Relaxed point defects in CdAlSbS (R3m)

Each is one defect in a periodic cell, named by the atoms that it adds and removes. Nearby atoms may have rearranged, and its site needn't be the most stable one. Unless it was free, the lattice is the bulk crystal's, which may come from another functional.

Ge in place of one Al atom (Al11Cd12GeS12Sb12, charge -1), relaxed in r2SCAN+rVV10:
48
Lattice="-8.5332 2.4633 -6.8494 -2.1333 -8.6216 -6.8494 -10.6665 1.2317 6.8494" pbc="T T T"
Al -10.664 -3.668 -10.524
Sb -12.838 -4.881 -9.675
Sb -8.477 -4.895 -9.73
Cd -8.509 -4.915 -6.987
Cd -12.829 -4.896 -6.921
Cd -16.994 -4.955 -6.76
Cd -4.287 -4.915 -6.837
Cd -10.675 -1.252 -6.819
Cd -6.4 -1.258 -6.837
Cd -8.561 2.444 -6.7
S -10.659 -6.157 -6.6
S -6.441 -6.137 -5.977
S -8.535 -2.512 -5.976
S -17.016 -2.436 -5.988
S -14.85 -6.167 -5.861
S -12.793 -2.481 -5.911
S -10.74 1.187 -5.897
Ge -10.699 -6.174 -3.892
Al -6.448 -6.143 -3.694
Al -8.542 -2.512 -3.693
Al -17.012 -2.434 -3.72
Al -6.375 1.219 -3.671
Al -14.856 -6.173 -3.579
Al -12.735 -2.484 -3.619
Al -4.236 -2.446 -3.648
Al -10.669 1.231 -3.622
Al -14.923 1.295 -3.618
Sb -6.364 -3.675 -2.765
Sb -8.514 -0.056 -2.824
Sb -8.556 -7.315 -2.663
Sb -14.909 -3.678 -2.745
Sb -10.61 -3.749 -2.659
Sb -2.104 -3.68 -2.728
Sb -17.044 0.009 -2.744
Sb -12.801 0 -2.729
Sb -4.237 0.017 -2.728
Cd -8.519 -0.045 -0.072
Cd -6.351 -3.668 0
Cd -12.761 0.021 0.028
Cd -4.285 0 0.032
Cd -10.651 -3.619 0.091
S -12.807 -4.888 0.899
S -14.912 -1.22 0.92
S -6.411 -1.219 0.938
S -17.034 2.435 0.902
S -10.632 -1.155 0.989
Al -10.642 -1.157 3.271
Sb -10.607 1.266 4.28

Ge in place of one Al atom (Al24Cd25GeS25Sb25, charge +1), relaxed in r2SCAN+rVV10:
100
Lattice="-10.6665 -6.1583 6.8494 0 12.3166 6.8494 -10.6665 6.1583 -6.8494" pbc="T T T"
Cd -10.666 6.157 -6.843
Al -12.802 4.925 -3.67
Al -8.53 4.927 -3.667
Al -10.665 8.626 -3.668
Sb -14.937 3.694 -2.771
Sb -10.668 3.709 -2.756
Sb -6.398 3.696 -2.767
Sb -12.789 7.384 -2.758
Sb -8.543 7.386 -2.755
Sb -10.665 11.089 -2.77
Cd -14.945 3.686 -0.013
Cd -10.663 3.697 -0.004
Cd -6.385 3.682 -0.012
Cd -2.128 3.69 0.003
Cd -12.789 7.386 -0.005
Cd -8.531 7.389 -0.004
Cd -10.668 11.102 -0.015
Cd -8.533 14.783 0.002
S -17.072 2.458 0.903
S -12.798 2.463 0.88
S -8.534 2.457 0.88
S -4.259 2.454 0.904
S -14.927 6.156 0.881
S -6.403 6.151 0.879
S -12.801 9.85 0.88
S -8.538 9.852 0.877
S -10.669 13.556 0.902
S -10.662 6.157 0.99
Al -8.496 9.858 3.149
Al -10.672 -1.258 3.175
Al -14.926 -1.227 3.182
Al -6.409 -1.232 3.179
Al -12.779 2.425 3.151
Al -8.556 2.423 3.151
Al -17.073 2.462 3.183
Al -4.26 2.458 3.183
Al -19.19 6.16 3.183
Al -14.947 6.192 3.152
Al -6.384 6.186 3.152
Al -2.14 6.16 3.183
Al -17.09 9.86 3.175
Al -12.842 9.854 3.151
Al -4.26 9.857 3.174
Al -14.938 13.541 3.179
Al -6.4 13.542 3.182
Al -10.669 13.558 3.181
Ge -10.666 6.163 3.31
Sb -12.806 -2.469 4.091
Sb -8.535 -2.466 4.088
Sb -10.668 1.21 4.092
Sb -6.406 1.248 4.089
Sb -14.932 1.253 4.091
Sb -17.043 4.922 4.088
Sb -12.829 4.902 4.098
Sb -8.509 4.906 4.095
Sb -4.287 4.92 4.087
Sb -19.208 8.619 4.091
Sb -14.95 8.63 4.09
Sb -6.4 8.622 4.092
Sb -2.142 8.618 4.09
Sb -10.664 8.661 4.092
Sb -17.07 12.317 4.088
Sb -12.789 12.306 4.089
Sb -8.551 12.308 4.089
Sb -4.273 12.312 4.09
Cd -8.535 -2.467 6.85
Cd -14.924 1.229 6.847
Cd -6.407 1.229 6.847
Cd -17.062 4.932 6.844
Cd -4.275 4.931 6.842
Cd -2.135 8.623 6.849
Cd -17.07 12.313 6.85
Cd -12.804 12.306 6.846
Cd -8.531 12.3 6.844
Cd -4.263 12.31 6.85
Cd -10.666 1.22 6.859
Cd -12.791 4.929 6.886
Cd -8.545 4.926 6.884
Cd -14.94 8.623 6.857
Cd -10.67 8.606 6.883
Cd -6.397 8.62 6.855
S -14.931 3.694 7.739
S -6.407 3.693 7.741
S -8.536 7.385 7.747
S -4.269 7.386 7.748
S -10.67 11.074 7.741
S -6.401 11.08 7.748
S -2.132 11.083 7.75
S -10.665 -3.699 7.751
S -12.801 -0.005 7.752
S -8.532 -0.004 7.751
S -10.67 3.687 7.751
S -17.069 7.388 7.75
S -12.806 7.387 7.751
S -19.201 11.084 7.752
S -14.935 11.083 7.75
Al -10.674 3.694 10.039
Al -12.803 7.384 10.039
Al -8.541 7.385 10.036
Sb -10.672 6.155 10.945

Ge in place of one Al atom (Al11Cd12GeS12Sb12, charge +1), relaxed in HSE06:
48
Lattice="-8.5332 2.4633 -6.8494 -2.1333 -8.6216 -6.8494 -10.6665 1.2317 6.8494" pbc="T T T"
Cd -10.647 -6.149 -13.661
Al -10.673 -3.686 -10.507
Sb -12.801 -4.927 -9.601
Sb -8.56 -4.943 -9.597
Cd -10.656 -1.219 -6.859
Cd -17.073 -4.923 -6.818
Cd -12.786 -4.922 -6.844
Cd -8.522 -4.921 -6.842
S -14.929 -6.158 -5.968
S -6.398 -6.164 -5.953
S -12.798 -2.457 -5.965
S -8.537 -2.461 -5.953
S -10.654 1.238 -5.956
S -10.661 -6.157 -5.862
S -17.072 -2.468 -5.948
Al -14.942 -6.129 -3.693
Al -6.389 -6.144 -3.68
Al -17.099 -2.484 -3.66
Al -12.851 -2.458 -3.696
Al -8.515 -2.46 -3.679
Al -4.267 -2.464 -3.673
Al -14.952 1.181 -3.696
Al -10.65 1.24 -3.676
Al -6.393 1.22 -3.657
Ge -10.66 -6.156 -3.548
Sb -8.512 -7.424 -2.755
Sb -14.95 -3.689 -2.76
Sb -10.684 -3.664 -2.757
Sb -6.401 -3.696 -2.768
Sb -2.124 -3.674 -2.769
Sb -17.067 -0.02 -2.759
Sb -12.78 0.009 -2.768
Sb -4.242 -0.004 -2.768
Sb -8.532 0 -2.75
Cd -14.931 -3.691 0.001
Cd -10.665 -3.706 0.03
Cd -6.402 -3.7 -0.011
Cd -17.06 -0.002 0.002
Cd -12.808 -0.005 -0.003
Cd -8.522 0.001 0.006
Cd -4.251 0.002 -0.01
S -12.803 -4.922 0.904
S -14.935 -1.234 0.895
S -10.664 -1.232 0.882
S -6.392 -1.238 0.884
S -17.063 2.456 0.904
Al -10.643 -1.257 3.157
Sb -10.676 1.225 4.097

Ge in place of one Al atom (Al11Cd12GeS12Sb12, atomic moments summing to 0.5 μB), relaxed in HSE06:
48
Lattice="-8.5332 2.4633 -6.8494 -2.1333 -8.6216 -6.8494 -10.6665 1.2317 6.8494" pbc="T T T"
Cd -10.651 -6.151 -13.645
Al -10.673 -3.684 -10.514
Sb -12.801 -4.925 -9.607
Sb -8.558 -4.943 -9.604
Cd -17.071 -4.928 -6.802
Cd -12.782 -4.925 -6.834
Cd -8.528 -4.925 -6.834
Cd -4.264 -4.924 -6.838
Cd -14.936 -1.236 -6.85
Cd -10.655 -1.22 -6.848
Cd -6.396 -1.234 -6.839
S -14.923 -6.16 -5.967
S -6.399 -6.163 -5.959
S -17.069 -2.468 -5.954
S -12.797 -2.457 -5.97
S -8.535 -2.463 -5.959
S -10.659 1.236 -5.956
S -10.659 -6.156 -5.859
Al -14.938 -6.131 -3.698
Al -6.391 -6.145 -3.69
Al -17.099 -2.485 -3.672
Al -12.85 -2.459 -3.705
Al -8.516 -2.463 -3.69
Al -4.267 -2.465 -3.682
Al -14.954 1.182 -3.705
Al -10.654 1.239 -3.681
Al -6.394 1.218 -3.665
Ge -10.66 -6.156 -3.547
Sb -8.513 -7.424 -2.751
Sb -14.95 -3.689 -2.762
Sb -10.683 -3.663 -2.751
Sb -6.4 -3.696 -2.769
Sb -2.123 -3.673 -2.769
Sb -17.068 -0.021 -2.762
Sb -12.783 0.008 -2.769
Sb -8.532 -0.003 -2.756
Sb -4.242 -0.004 -2.771
Cd -10.667 -3.702 0.047
Cd -12.807 -0.005 0.007
Cd -8.521 0.01 0.015
Cd -4.251 0.001 0
S -12.804 -4.921 0.902
S -14.935 -1.234 0.891
S -10.662 -1.225 0.882
S -6.392 -1.236 0.879
S -17.063 2.454 0.902
Al -10.644 -1.253 3.151
Sb -10.672 1.227 4.102

Ge in place of one Al atom (Al11Cd12GeS12Sb12, charge -1), relaxed in HSE06:
48
Lattice="-8.5332 2.4633 -6.8494 -2.1333 -8.6216 -6.8494 -10.6665 1.2317 6.8494" pbc="T T T"
Al -10.668 -3.676 -10.517
Sb -12.835 -4.895 -9.673
Sb -8.484 -4.9 -9.73
Cd -8.495 -4.906 -6.993
Cd -12.815 -4.9 -6.922
Cd -16.992 -4.946 -6.778
Cd -4.272 -4.913 -6.841
Cd -10.666 -1.248 -6.828
Cd -6.39 -1.245 -6.841
Cd -8.565 2.443 -6.699
S -10.641 -6.146 -6.597
S -6.428 -6.134 -5.97
S -8.525 -2.501 -5.97
S -17.013 -2.434 -5.981
S -14.855 -6.165 -5.86
S -12.788 -2.476 -5.911
S -10.739 1.189 -5.894
Ge -10.708 -6.181 -3.879
Al -6.445 -6.148 -3.685
Al -8.544 -2.509 -3.685
Al -17.016 -2.436 -3.711
Al -6.385 1.219 -3.666
Al -14.866 -6.171 -3.575
Al -12.738 -2.487 -3.616
Al -4.243 -2.449 -3.643
Al -10.681 1.224 -3.617
Al -14.924 1.296 -3.616
Sb -6.373 -3.682 -2.769
Sb -8.525 -0.048 -2.823
Sb -8.56 -7.324 -2.673
Sb -14.911 -3.677 -2.746
Sb -10.622 -3.748 -2.671
Sb -2.108 -3.682 -2.74
Sb -17.04 0.009 -2.747
Sb -12.811 -0.007 -2.724
Sb -4.244 0.016 -2.737
Cd -8.516 -0.03 -0.073
Cd -6.348 -3.667 -0.006
Cd -12.759 0.022 0.031
Cd -4.28 0.007 0.023
Cd -10.644 -3.622 0.072
S -12.797 -4.89 0.905
S -14.912 -1.221 0.924
S -6.405 -1.217 0.938
S -17.031 2.445 0.906
S -10.633 -1.162 0.991
Al -10.644 -1.166 3.276
Sb -10.631 1.253 4.278

Si in place of one Al atom (Al11Cd12S12Sb12Si, charge -1), loosely relaxed in r2SCAN+rVV10:
48
Lattice="-8.5332 2.4633 -6.8494 -2.1333 -8.6216 -6.8494 -10.6665 1.2317 6.8494" pbc="T T T"
Al -10.594 -3.688 -10.46
Sb -12.738 -4.926 -9.57
Sb -8.503 -4.908 -9.416
Cd -17.153 -4.872 -6.905
Cd -10.652 -1.209 -6.866
Cd -12.906 -4.925 -6.838
Cd -8.419 -4.867 -6.583
S -6.17 -6.191 -5.966
S -12.806 -2.446 -5.979
S -8.446 -2.254 -5.967
S -15.057 -6.153 -5.939
S -17.064 -2.463 -5.906
S -10.773 1.17 -5.835
S -11.427 -6.599 -5.594
Si -9.801 -5.659 -4.532
Al -6.318 -6.2 -3.695
Al -12.801 -2.489 -3.706
Al -4.283 -2.473 -3.67
Al -8.526 -2.376 -3.697
Al -14.959 1.244 -3.704
Al -14.837 -6.257 -3.629
Al -17.064 -2.462 -3.6
Al -10.696 1.213 -3.575
Al -6.359 1.293 -3.613
Sb -8.581 -7.303 -2.874
Sb -10.615 -3.777 -2.873
Sb -14.908 -3.741 -2.777
Sb -6.43 -3.715 -2.804
Sb -2.129 -3.671 -2.759
Sb -17.095 0.043 -2.775
Sb -4.246 -0.009 -2.759
Sb -12.84 -0.022 -2.728
Sb -8.499 0.048 -2.724
Cd -10.661 -3.799 -0.058
Cd -14.768 -3.693 -0.017
Cd -6.416 -3.705 -0.044
Cd -8.586 -0.096 0.008
Cd -0.176 -0.102 -0.04
Cd -12.79 0.005 0.047
Cd -4.242 -0.003 -0.016
Cd -16.982 0.137 -0.016
S -10.724 -1.342 0.909
S -14.931 -1.231 0.897
S -6.389 -1.246 0.872
S -12.721 -4.994 0.956
S -17.085 2.561 0.954
Al -10.703 -1.097 3.219
Sb -10.447 1.36 4.134

Si in place of one Al atom (Al11Cd12S12Sb12Si, atomic moments summing to 0.5 μB), relaxed in r2SCAN+rVV10:
48
Lattice="-8.5332 2.4633 -6.8494 -2.1333 -8.6216 -6.8494 -10.6665 1.2317 6.8494" pbc="T T T"
Al -10.584 -3.696 -10.438
Sb -12.732 -4.931 -9.549
Sb -8.491 -4.904 -9.382
Cd -17.161 -4.833 -6.916
Cd -12.892 -4.952 -6.813
Cd -10.637 -1.206 -6.847
Cd -8.561 2.446 -6.847
Cd -8.43 -4.869 -6.554
S -15.092 -6.153 -6.005
S -12.791 -2.462 -5.997
S -6.188 -6.187 -5.946
S -17.049 -2.455 -5.891
S -8.453 -2.268 -5.946
S -10.675 1.226 -5.909
S -11.514 -6.647 -5.414
Si -9.815 -5.666 -4.495
Al -14.956 -6.163 -3.719
Al -6.305 -6.186 -3.673
Al -12.783 -2.472 -3.729
Al -4.275 -2.468 -3.684
Al -8.508 -2.373 -3.673
Al -14.932 1.25 -3.728
Al -17.058 -2.459 -3.58
Al -10.654 1.238 -3.633
Al -6.363 1.303 -3.591
Sb -8.581 -7.307 -2.878
Sb -10.619 -3.777 -2.877
Sb -14.89 -3.705 -2.77
Sb -6.413 -3.706 -2.786
Sb -17.052 0.041 -2.769
Sb -12.8 -0.001 -2.77
Sb -2.139 -3.672 -2.746
Sb -4.252 -0.016 -2.745
Sb -8.504 0.055 -2.704
Cd -10.632 -3.825 -0.064
Cd -14.784 -3.702 -0.007
Cd -6.402 -3.695 -0.029
Cd -8.601 -0.063 0.034
Cd -12.817 -0.01 -0.003
Cd -4.228 0.012 0.004
Cd -16.998 0.127 -0.006
S -10.741 -1.372 0.842
S -14.939 -1.236 0.886
S -6.395 -1.224 0.853
S -12.719 -4.971 0.967
S -17.064 2.551 0.964
Al -10.679 -1.253 3.128
Sb -10.7 1.209 4.067

Si in place of one Al atom (Al24Cd25S25Sb25Si, charge +1), relaxed in r2SCAN+rVV10:
100
Lattice="-10.6665 -6.1583 6.8494 0 12.3166 6.8494 -10.6665 6.1583 -6.8494" pbc="T T T"
Cd -10.664 6.156 -6.845
Al -12.804 4.925 -3.664
Al -8.526 4.926 -3.663
Al -10.665 8.63 -3.663
Sb -14.937 3.693 -2.761
Sb -6.395 3.693 -2.759
Sb -10.667 11.093 -2.761
Sb -10.665 3.706 -2.748
Sb -12.792 7.388 -2.748
Sb -8.538 7.389 -2.749
Cd -14.953 3.68 -0.008
Cd -10.663 3.673 0.003
Cd -6.374 3.678 -0.007
Cd -12.813 7.398 0.002
Cd -8.512 7.399 0.002
Cd -10.665 11.111 -0.009
S -4.251 2.45 0.912
S -17.077 2.453 0.911
S -12.801 2.461 0.889
S -8.528 2.46 0.888
S -14.932 6.153 0.89
S -6.399 6.15 0.887
S -12.796 9.854 0.887
S -8.536 9.854 0.885
S -10.667 13.563 0.912
S -10.665 6.157 1.037
Al -10.667 -1.258 3.171
Al -14.925 -1.225 3.185
Al -6.408 -1.225 3.184
Al -12.771 2.448 3.16
Al -8.56 2.446 3.159
Al -17.065 2.465 3.191
Al -4.265 2.462 3.191
Al -19.189 6.161 3.186
Al -14.929 6.188 3.161
Si -10.666 6.16 3.233
Al -6.405 6.185 3.159
Al -2.145 6.16 3.186
Al -12.825 9.84 3.158
Al -8.511 9.839 3.157
Al -17.087 9.863 3.171
Al -4.252 9.861 3.171
Al -14.933 13.538 3.184
Al -6.403 13.538 3.185
Al -10.667 13.552 3.191
Sb -12.802 -2.466 4.094
Sb -8.532 -2.466 4.092
Sb -10.667 1.208 4.095
Sb -14.918 1.253 4.093
Sb -6.413 1.253 4.094
Sb -17.041 4.93 4.092
Sb -12.769 4.943 4.083
Sb -8.566 4.939 4.082
Sb -4.294 4.927 4.092
Sb -19.203 8.621 4.093
Sb -14.949 8.632 4.094
Sb -10.67 8.589 4.081
Sb -6.388 8.63 4.091
Sb -2.137 8.619 4.094
Sb -17.069 12.317 4.091
Sb -12.79 12.298 4.093
Sb -8.546 12.296 4.092
Sb -4.271 12.314 4.094
Cd -8.537 -2.471 6.849
Cd -14.919 1.229 6.85
Cd -17.057 4.934 6.848
Cd -4.277 4.932 6.849
Cd -17.072 12.312 6.849
Cd -8.53 12.298 6.849
Cd -12.79 -2.472 6.852
Cd -10.667 1.211 6.859
Cd -6.412 1.231 6.851
Cd -12.782 4.932 6.87
Cd -8.559 4.933 6.87
Cd -19.199 8.629 6.851
Cd -14.947 8.625 6.858
Cd -10.669 8.59 6.87
Cd -6.389 8.623 6.857
Cd -2.133 8.627 6.851
Cd -12.804 12.3 6.85
Cd -4.259 12.308 6.851
S -14.919 3.699 7.736
S -10.671 3.682 7.746
S -6.42 3.701 7.735
S -12.809 7.386 7.746
S -8.53 7.387 7.747
S -10.668 11.058 7.735
S -10.663 -3.702 7.757
S -12.802 -0.01 7.754
S -8.531 -0.008 7.754
S -17.072 7.387 7.754
S -4.264 7.385 7.753
S -19.201 11.086 7.757
S -14.936 11.085 7.754
S -6.398 11.083 7.753
S -2.128 11.084 7.757
Al -10.671 3.691 10.036
Al -12.804 7.387 10.035
Al -8.538 7.386 10.036
Sb -10.672 6.155 10.944

Si in place of one Al atom (Al11Cd12S12Sb12Si, charge -1), loosely relaxed in HSE06:
48
Lattice="-8.5332 2.4633 -6.8494 -2.1333 -8.6216 -6.8494 -10.6665 1.2317 6.8494" pbc="T T T"
Al -10.593 -3.699 -10.457
Sb -12.752 -4.925 -9.575
Sb -8.489 -4.904 -9.399
Cd -17.159 -4.868 -6.913
Cd -10.658 -1.21 -6.867
Cd -12.91 -4.932 -6.837
Cd -8.405 -4.856 -6.572
S -6.175 -6.201 -5.968
S -12.808 -2.463 -5.977
S -8.457 -2.251 -5.968
S -15.068 -6.155 -5.939
S -17.061 -2.46 -5.902
S -10.757 1.179 -5.849
S -11.4 -6.582 -5.593
Si -9.79 -5.654 -4.51
Al -6.327 -6.189 -3.7
Al -12.803 -2.487 -3.701
Al -4.275 -2.468 -3.658
Al -8.521 -2.388 -3.7
Al -14.954 1.24 -3.702
Al -14.84 -6.248 -3.627
Al -17.052 -2.456 -3.589
Al -10.694 1.215 -3.584
Al -6.369 1.295 -3.61
Sb -8.581 -7.313 -2.902
Sb -10.622 -3.776 -2.901
Sb -14.903 -3.735 -2.771
Sb -6.415 -3.707 -2.795
Sb -2.124 -3.68 -2.765
Sb -17.085 0.045 -2.774
Sb -4.251 0.001 -2.764
Sb -12.834 -0.021 -2.715
Sb -8.509 0.038 -2.725
Cd -10.662 -3.806 -0.064
Cd -0.164 -0.095 -0.053
Cd -14.775 -3.692 -0.019
Cd -6.41 -3.701 -0.035
Cd -8.595 -0.093 0.01
Cd -12.79 0.005 0.047
Cd -4.244 -0.006 -0.018
Cd -16.984 0.13 -0.019
S -10.731 -1.351 0.91
S -14.931 -1.232 0.908
S -6.405 -1.238 0.872
S -12.733 -4.987 0.958
S -17.085 2.548 0.955
Al -10.696 -1.105 3.223
Sb -10.467 1.348 4.118

Si in place of one Al atom (Al11Cd12S12Sb12Si, atomic moments summing to 0.5 μB), relaxed in HSE06:
48
Lattice="-8.5332 2.4633 -6.8494 -2.1333 -8.6216 -6.8494 -10.6665 1.2317 6.8494" pbc="T T T"
Al -10.587 -3.711 -10.442
Sb -12.741 -4.931 -9.552
Sb -8.481 -4.899 -9.387
Cd -17.156 -4.835 -6.924
Cd -12.882 -4.959 -6.808
Cd -10.636 -1.203 -6.85
Cd -8.553 2.451 -6.843
Cd -8.42 -4.864 -6.552
S -15.087 -6.156 -6.002
S -12.788 -2.466 -5.994
S -6.188 -6.193 -5.943
S -17.053 -2.456 -5.897
S -8.457 -2.266 -5.944
S -10.669 1.23 -5.907
S -11.513 -6.648 -5.381
Si -9.811 -5.665 -4.483
Al -14.97 -6.159 -3.716
Al -6.311 -6.178 -3.673
Al -12.776 -2.478 -3.725
Al -4.27 -2.467 -3.678
Al -8.504 -2.379 -3.673
Al -14.933 1.258 -3.725
Al -17.051 -2.457 -3.585
Al -10.657 1.236 -3.631
Al -6.375 1.307 -3.595
Sb -8.58 -7.297 -2.886
Sb -10.609 -3.783 -2.884
Sb -14.882 -3.705 -2.768
Sb -6.404 -3.7 -2.782
Sb -2.139 -3.69 -2.752
Sb -17.048 0.046 -2.77
Sb -12.803 -0.003 -2.78
Sb -4.269 -0.01 -2.751
Sb -8.506 0.052 -2.703
Cd -10.633 -3.819 -0.074
Cd -14.792 -3.7 -0.009
Cd -6.399 -3.693 -0.026
Cd -8.602 -0.053 0.039
Cd -12.816 -0.009 -0.012
Cd -4.226 0.01 -0.001
Cd -16.999 0.12 -0.008
S -10.741 -1.366 0.846
S -14.934 -1.233 0.89
S -6.398 -1.219 0.855
S -12.721 -4.968 0.96
S -17.062 2.55 0.957
Al -10.682 -1.264 3.131
Sb -10.734 1.192 4.074

Zr in place of one Cd atom (Al12Cd11S12Sb12Zr, atomic moments summing to 1.2 μB), loosely relaxed in r2SCAN+rVV10:
48
Lattice="-8.5332 2.4633 -6.8494 -2.1333 -8.6216 -6.8494 -10.6665 1.2317 6.8494" pbc="T T T"
Zr -10.642 -6.143 -13.401
Al -10.672 -3.657 -10.499
Sb -12.802 -4.922 -9.631
Sb -8.543 -4.931 -9.615
Cd -16.982 -4.921 -6.878
Cd -12.793 -4.939 -6.869
Cd -8.57 -4.945 -6.852
Cd -10.691 -1.273 -6.878
S -6.412 -6.156 -5.975
S -17.065 -2.463 -5.968
S -12.817 -2.477 -5.961
S -8.539 -2.471 -5.975
S -10.702 1.213 -5.952
S -14.901 -6.175 -5.936
S -10.691 -6.172 -5.929
Al -6.414 -6.165 -3.693
Al -17.076 -2.468 -3.687
Al -12.808 -2.468 -3.676
Al -8.547 -2.471 -3.693
Al -4.279 -2.469 -3.672
Al -14.94 1.228 -3.676
Al -10.69 1.221 -3.666
Al -14.881 -6.194 -3.649
Al -10.72 -6.188 -3.635
Al -6.37 1.211 -3.65
Sb -8.539 -7.389 -2.781
Sb -14.943 -3.706 -2.791
Sb -10.669 -3.699 -2.78
Sb -6.413 -3.702 -2.778
Sb -2.13 -3.663 -2.768
Sb -17.079 -0.002 -2.789
Sb -12.815 -0.009 -2.761
Sb -8.532 -0.003 -2.786
Sb -4.239 -0.012 -2.768
Cd -14.973 -3.659 -0.042
Cd -6.398 -3.693 -0.018
Cd -10.622 -3.628 -0.027
Cd -17.056 -0.049 -0.042
Cd -12.79 0.006 -0.011
Cd -8.542 0.013 -0.022
Cd -4.317 0.002 -0.029
S -12.785 -4.862 0.905
S -14.926 -1.226 0.897
S -10.664 -1.196 0.912
S -6.421 -1.237 0.889
S -17.004 2.447 0.904
Al -10.67 -1.169 3.199
Sb -10.67 1.229 4.255

Zr in place of one Cd atom (Al12Cd11S12Sb12Zr, charge +1, atomic moments summing to 0.6 μB), loosely relaxed in r2SCAN+rVV10:
48
Lattice="-8.5332 2.4633 -6.8494 -2.1333 -8.6216 -6.8494 -10.6665 1.2317 6.8494" pbc="T T T"
Al -10.655 -3.683 -10.509
Sb -12.801 -4.916 -9.637
Sb -8.532 -4.932 -9.596
Cd -16.946 -4.907 -6.867
Cd -12.783 -4.946 -6.868
Cd -10.677 -1.35 -6.914
Cd -8.579 -4.954 -6.834
Zr -8.576 2.431 -6.517
S -6.411 -6.151 -5.967
S -17.06 -2.465 -5.957
S -12.81 -2.48 -5.97
S -8.531 -2.479 -5.97
S -10.72 1.197 -5.993
S -14.884 -6.185 -5.92
S -10.699 -6.184 -5.895
Al -6.416 -6.157 -3.685
Al -17.07 -2.472 -3.677
Al -12.794 -2.461 -3.688
Al -8.538 -2.482 -3.69
Al -4.284 -2.479 -3.686
Al -14.926 1.227 -3.683
Al -10.666 1.227 -3.658
Al -6.377 1.226 -3.656
Al -14.888 -6.161 -3.634
Al -10.683 -6.174 -3.606
Sb -8.526 -7.405 -2.762
Sb -14.925 -3.683 -2.779
Sb -10.671 -3.69 -2.767
Sb -6.407 -3.701 -2.766
Sb -2.127 -3.676 -2.801
Sb -17.051 -0.01 -2.776
Sb -12.794 -0.002 -2.778
Sb -8.52 -0.013 -2.787
Sb -4.24 -0.014 -2.801
Cd -4.373 0.048 -0.061
Cd -14.986 -3.657 -0.04
Cd -6.395 -3.693 -0.012
Cd -10.592 -3.621 -0.021
Cd -17.056 -0.056 -0.036
Cd -12.778 0.003 -0.02
Cd -8.539 0.014 -0.02
S -12.762 -4.935 0.876
S -14.921 -1.226 0.886
S -10.659 -1.191 0.925
S -6.416 -1.236 0.884
S -17.047 2.493 0.879
Al -10.641 -1.204 3.21
Sb -10.67 1.221 4.281

Zr in place of one Cd atom (Al25Cd24S25Sb25Zr, charge +2), relaxed in r2SCAN+rVV10:
100
Lattice="-10.6665 -6.1583 6.8494 0 12.3166 6.8494 -10.6665 6.1583 -6.8494" pbc="T T T"
Zr -10.667 6.16 -6.545
Al -12.786 4.935 -3.632
Al -8.542 4.937 -3.631
Al -10.663 8.61 -3.625
Sb -14.929 3.697 -2.772
Sb -10.664 3.679 -2.757
Sb -6.398 3.699 -2.772
Sb -12.813 7.4 -2.757
Sb -8.515 7.4 -2.751
Sb -10.664 11.087 -2.771
Cd -12.775 0.008 0.009
Cd -8.543 0.01 0.007
Cd -16.919 0.07 -0.037
Cd -4.399 0.062 -0.044
Cd -14.883 3.722 -0.004
Cd -10.663 3.704 0.014
Cd -6.443 3.721 -0.004
Cd -19.07 3.778 -0.032
Cd -2.262 3.772 -0.036
Cd -17.047 7.401 0.008
Cd -12.789 7.385 0.014
Cd -8.535 7.386 0.02
Cd -4.277 7.398 0.006
Cd -10.663 11.031 -0.005
Cd -14.928 11.065 0.005
Cd -6.398 11.07 0.005
Cd -12.812 14.629 -0.042
Cd -8.53 14.635 -0.035
S -17.03 2.482 0.91
S -12.786 2.466 0.902
S -8.54 2.467 0.903
S -4.299 2.476 0.905
S -14.923 6.165 0.902
S -10.663 6.158 0.9
S -6.401 6.164 0.903
S -12.798 9.842 0.902
S -8.527 9.845 0.903
S -10.669 13.511 0.904
Al -14.934 -1.215 3.184
Al -10.66 -1.188 3.193
Al -6.39 -1.214 3.184
Al -17.042 2.478 3.196
Al -12.794 2.479 3.185
Al -8.531 2.48 3.186
Al -4.286 2.475 3.191
Al -19.186 6.149 3.184
Al -2.14 6.144 3.179
Al -14.919 6.157 3.185
Al -10.662 6.162 3.187
Al -6.405 6.157 3.186
Al -17.028 9.836 3.191
Al -12.786 9.847 3.185
Al -4.297 9.836 3.185
Al -8.538 9.85 3.185
Al -14.915 13.548 3.182
Al -10.667 13.526 3.19
Al -6.415 13.552 3.178
Sb -12.787 -2.447 4.083
Sb -8.536 -2.445 4.086
Sb -14.919 1.237 4.1
Sb -6.407 1.237 4.101
Sb -10.663 1.263 4.113
Sb -17.056 4.937 4.1
Sb -12.792 4.933 4.102
Sb -8.532 4.934 4.106
Sb -4.269 4.933 4.099
Sb -19.18 8.624 4.083
Sb -14.907 8.612 4.113
Sb -10.661 8.621 4.105
Sb -6.419 8.612 4.112
Sb -2.147 8.621 4.074
Sb -17.057 12.306 4.082
Sb -12.8 12.309 4.102
Sb -8.53 12.312 4.1
Sb -4.271 12.307 4.073
Cd -10.663 1.281 6.869
Cd -12.802 4.922 6.855
Cd -8.52 4.925 6.859
Cd -14.887 8.596 6.868
Cd -10.659 8.63 6.857
Cd -6.443 8.595 6.867
S -10.663 -3.747 7.71
S -19.244 11.112 7.704
S -2.088 11.108 7.703
S -12.792 0.015 7.753
S -8.533 0.019 7.757
S -14.937 3.692 7.761
S -10.663 3.745 7.814
S -6.39 3.693 7.766
S -17.049 7.387 7.753
S -12.751 7.365 7.812
S -8.573 7.366 7.819
S -4.286 7.381 7.756
S -14.912 11.072 7.757
S -10.659 11.09 7.769
S -6.412 11.07 7.757
Al -10.662 3.684 10.083
Al -12.803 7.399 10.082
Al -8.523 7.4 10.09
Sb -10.664 6.154 11.182
